Relaxed structures: V7Ir

In V7Ir, a fraction x of the Ir atoms was replaced by Pd. Every composition used one cell of 16 atoms with 2 of these sites, and the atoms and the lattice relaxed.

V7Ir (Im-3m), relaxed in HISS (our DFT code):
{"group": "Im-3m", "cell": {"a": 5.906}, "sites": [["Ir", "2a", 0, 0, 0], ["V", "6b", 0, 0, 0.5], ["V", "8c", 0.25, 0.25, 0.25]]}

V14PdIr (Pm-3m), relaxed in PBEsol (our DFT code):
{"group": "Pm-3m", "cell": {"a": 5.927}, "sites": [["Ir", "1b", 0.5, 0.5, 0.5], ["Pd", "1a", 0, 0, 0], ["V", "3c", 0, 0.5, 0.5], ["V", "3d", 0, 0, 0.5], ["V", "8g", 0.2526, 0.2526, 0.2526]]}

V14PdIr (Pm-3m), relaxed in mBEEF (VASP):
{"group": "Pm-3m", "cell": {"a": 5.96}, "sites": [["Ir", "1b", 0.5, 0.5, 0.5], ["Pd", "1a", 0, 0, 0], ["V", "3c", 0, 0.5, 0.5], ["V", "3d", 0, 0, 0.5], ["V", "8g", 0.2546, 0.2546, 0.2546]]}

V14PdIr (Pm-3m), relaxed in HISS (our DFT code):
{"group": "Pm-3m", "cell": {"a": 5.917}, "sites": [["Ir", "1b", 0.5, 0.5, 0.5], ["Pd", "1a", 0, 0, 0], ["V", "3c", 0, 0.5, 0.5], ["V", "3d", 0, 0, 0.5], ["V", "8g", 0.2529, 0.2529, 0.2529]]}

V14PdIr (Pm-3m), relaxed in HSE06 (our DFT code):
{"group": "Pm-3m", "cell": {"a": 5.935}, "sites": [["Ir", "1b", 0.5, 0.5, 0.5], ["Pd", "1a", 0, 0, 0], ["V", "3c", 0, 0.5, 0.5], ["V", "3d", 0, 0, 0.5], ["V", "8g", 0.253, 0.253, 0.253]]}

V7Pd (Im-3m), relaxed in r2SCAN (our DFT code):
{"group": "Im-3m", "cell": {"a": 5.976}, "sites": [["Pd", "2a", 0, 0, 0], ["V", "6b", 0, 0, 0.5], ["V", "8c", 0.25, 0.25, 0.25]]}

V7Pd (Im-3m), relaxed in PBEsol (our DFT code):
{"group": "Im-3m", "cell": {"a": 5.933}, "sites": [["Pd", "2a", 0, 0, 0], ["V", "6b", 0, 0, 0.5], ["V", "8c", 0.25, 0.25, 0.25]]}

V7Pd (Im-3m), relaxed in mBEEF (VASP):
{"group": "Im-3m", "cell": {"a": 5.964}, "sites": [["Pd", "2a", 0, 0, 0], ["V", "6b", 0, 0, 0.5], ["V", "8c", 0.25, 0.25, 0.25]]}

V7Pd (Im-3m), relaxed in HISS (our DFT code):
{"group": "Im-3m", "cell": {"a": 5.926}, "sites": [["Pd", "2a", 0, 0, 0], ["V", "6b", 0, 0, 0.5], ["V", "8c", 0.25, 0.25, 0.25]]}

V7Pd (Im-3m), relaxed in HSE06 (our DFT code):
{"group": "Im-3m", "cell": {"a": 5.942}, "sites": [["Pd", "2a", 0, 0, 0], ["V", "6b", 0, 0, 0.5], ["V", "8c", 0.25, 0.25, 0.25]]}
